Relaxed crystal structures

Fe2NiAl3 (P2/m), relaxed in r2SCAN:
{"group": "P2/m", "cell": {"a": 4.14, "b": 2.833, "c": 6.415, "beta": 104.27}, "sites": [["Fe", "2m", 0.3546, 0, 0.6672], ["Ni", "1a", 0, 0, 0], ["Al", "1e", 0.5, 0.5, 0], ["Al", "2n", 0.1423, 0.5, 0.3278]]}

FeNiGa (P-3m1), relaxed in r2SCAN:
{"group": "P-3m1", "cell": {"a": 4.06, "c": 4.997}, "sites": [["Fe", "1a", 0, 0, 0], ["Fe", "1b", 0, 0, 0.5], ["Ni", "2d", "1/3", "2/3", 0.6714], ["Ga", "2d", "1/3", "2/3", 0.1849]]}

Fe4AlSi (P3m1), relaxed in r2SCAN:
{"group": "P3m1", "cell": {"a": 4.025, "c": 4.979}, "sites": [["Fe", "1a", 0, 0, 0], ["Fe", "1a", 0, 0, 0.5069], ["Al", "1b", "1/3", "2/3", 0.203], ["Fe", "1b", "1/3", "2/3", 0.7023], ["Si", "1c", "2/3", "1/3", 0.8258], ["Fe", "1c", "2/3", "1/3", 0.3315]]}

Fe2Al (P-3m1), relaxed in r2SCAN:
{"group": "P-3m1", "cell": {"a": 4.104, "c": 5.043}, "sites": [["Fe", "1a", 0, 0, 0], ["Fe", "1b", 0, 0, 0.5], ["Fe", "2d", "1/3", "2/3", 0.1727], ["Al", "2d", "1/3", "2/3", 0.6772]]}

Fe7Al2Si4 (P6/mmm), relaxed in r2SCAN:
{"group": "P6/mmm", "cell": {"a": 4.872, "c": 7.858}, "sites": [["Fe", "1a", 0, 0, 0], ["Fe", "6i", 0.5, 0, 0.2473], ["Si", "2c", "1/3", "2/3", 0], ["Si", "2d", "1/3", "2/3", 0.5], ["Al", "2e", 0, 0, 0.3245]]}

Fe3AlSi2 (P6/mmm), relaxed in r2SCAN:
{"group": "P6/mmm", "cell": {"a": 4.915, "c": 3.86}, "sites": [["Al", "1a", 0, 0, 0], ["Fe", "3f", 0.5, 0, 0], ["Si", "2d", "1/3", "2/3", 0.5]]}

Fe4AlSi3 (P4/mmm), relaxed in r2SCAN:
{"group": "P4/mmm", "cell": {"a": 2.748, "c": 11.041}, "sites": [["Al", "1a", 0, 0, 0], ["Si", "2g", 0, 0, 0.2502], ["Si", "1b", 0, 0, 0.5], ["Fe", "2h", 0.5, 0.5, 0.1361], ["Fe", "2h", 0.5, 0.5, 0.3783]]}

Fe13Al4Si9 (P4/m), relaxed in r2SCAN:
{"group": "P4/m", "cell": {"a": 9.967, "c": 2.751}, "sites": [["Fe", "1a", 0, 0, 0], ["Si", "1d", 0.5, 0.5, 0.5], ["Fe", "4j", 0.081, 0.3938, 0], ["Fe", "4j", 0.1608, 0.7589, 0], ["Fe", "4j", 0.3111, 0.5363, 0], ["Al", "4k", 0.0395, 0.1967, 0.5], ["Si", "4k", 0.1148, 0.5783, 0.5], ["Si", "4k", 0.2696, 0.3473, 0.5]]}

Fe4AlSi3 (Im-3m), relaxed in r2SCAN:
{"group": "Im-3m", "cell": {"a": 11.002}, "sites": [["Fe", "2a", 0, 0, 0], ["Fe", "12e", 0.2602, 0, 0], ["Fe", "6b", 0, 0.5, 0.5], ["Fe", "24h", 0, 0.2556, 0.2556], ["Fe", "8c", 0.25, 0.25, 0.25], ["Fe", "12d", 0.25, 0, 0.5], ["Al", "16f", 0.1244, 0.1244, 0.1244], ["Si", "48k", 0.1249, 0.1249, 0.3738]]}

Fe32Ga4Al7Si21 (R3m), relaxed in r2SCAN:
{"group": "R3m", "cell": {"a": 15.637, "c": 9.571}, "sites": [["Fe", "3a", 0, 0, 0], ["Fe", "9b", 0.0854, 0.9146, 0.1777], ["Fe", "9b", 0.9135, 0.0865, 0.8266], ["Fe", "9b", 0.1665, 0.8335, 0.3384], ["Fe", "9b", 0.9168, 0.0832, 0.3409], ["Fe", "9b", 0.0848, 0.9152, 0.6615], ["Fe", "18c", 0.2569, 0.0024, -0.001], ["Fe", "3a", 0, 0, 0.5008], ["Fe", "9b", 0.8325, 0.1675, 0.1636], ["Fe", "18c", 0.0026, 0.2512, 0.502], ["Ga", "3a", 0, 0, 0.2477], ["Ga", "9b", 0.083, 0.917, 0.9211], ["Al", "3a", 0, 0, 0.7496], ["Al", "9b", 0.9161, 0.0839, 0.0845], ["Al", "9b", 0.1669, 0.8331, 0.0848], ["Si", "9b", 0.0834, 0.9166, 0.4194], ["Si", "9b", 0.9164, 0.0836, 0.5838], ["Si", "9b", 0.8337, 0.1663, 0.9184], ["Si", "18c", -0.0007, 0.2488, 0.2499], ["Si", "18c", -0.0005, 0.7499, 0.7503]]}

Fe3AlSi2 (P4/mmm), relaxed in r2SCAN:
{"group": "P4/mmm", "cell": {"a": 2.737, "c": 17.293}, "sites": [["Fe", "1a", 0, 0, 0], ["Al", "2h", 0.5, 0.5, 0.1013], ["Fe", "2g", 0, 0, 0.1887], ["Si", "2h", 0.5, 0.5, 0.2613], ["Fe", "2g", 0, 0, 0.3441], ["Si", "2h", 0.5, 0.5, 0.4207], ["Fe", "1b", 0, 0, 0.5]]}

Fe35Ga2Al7Si26 (R-3), relaxed in r2SCAN:
{"group": "R-3", "cell": {"a": 10.297, "c": 23.813}, "sites": [["Fe", "3a", 0, 0, 0], ["Fe", "6c", 0, 0, 0.202], ["Fe", "6c", 0, 0, 0.4], ["Fe", "18f", 0.2374, 0.0483, 0.9328], ["Fe", "18f", 0.8065, 0.7581, 0.1339], ["Fe", "18f", 0.2812, 0.8566, -0.0006], ["Fe", "18f", 0.4725, 0.0903, 0.8651], ["Fe", "18f", 0.6239, 0.525, 0.0693], ["Ga", "6c", 0, 0, 0.1009], ["Al", "3b", 0, 0, 0.5], ["Si", "18f", 0.1917, 0.2392, 0.9669], ["Si", "6c", 0, 0, 0.3015], ["Si", "18f", 0.2343, 0.047, 0.4328], ["Al", "18f", 0.8098, 0.7599, 0.6335], ["Si", "18f", 0.2863, 0.8566, 0.5004], ["Si", "18f", 0.621, 0.5263, 0.5671]]}
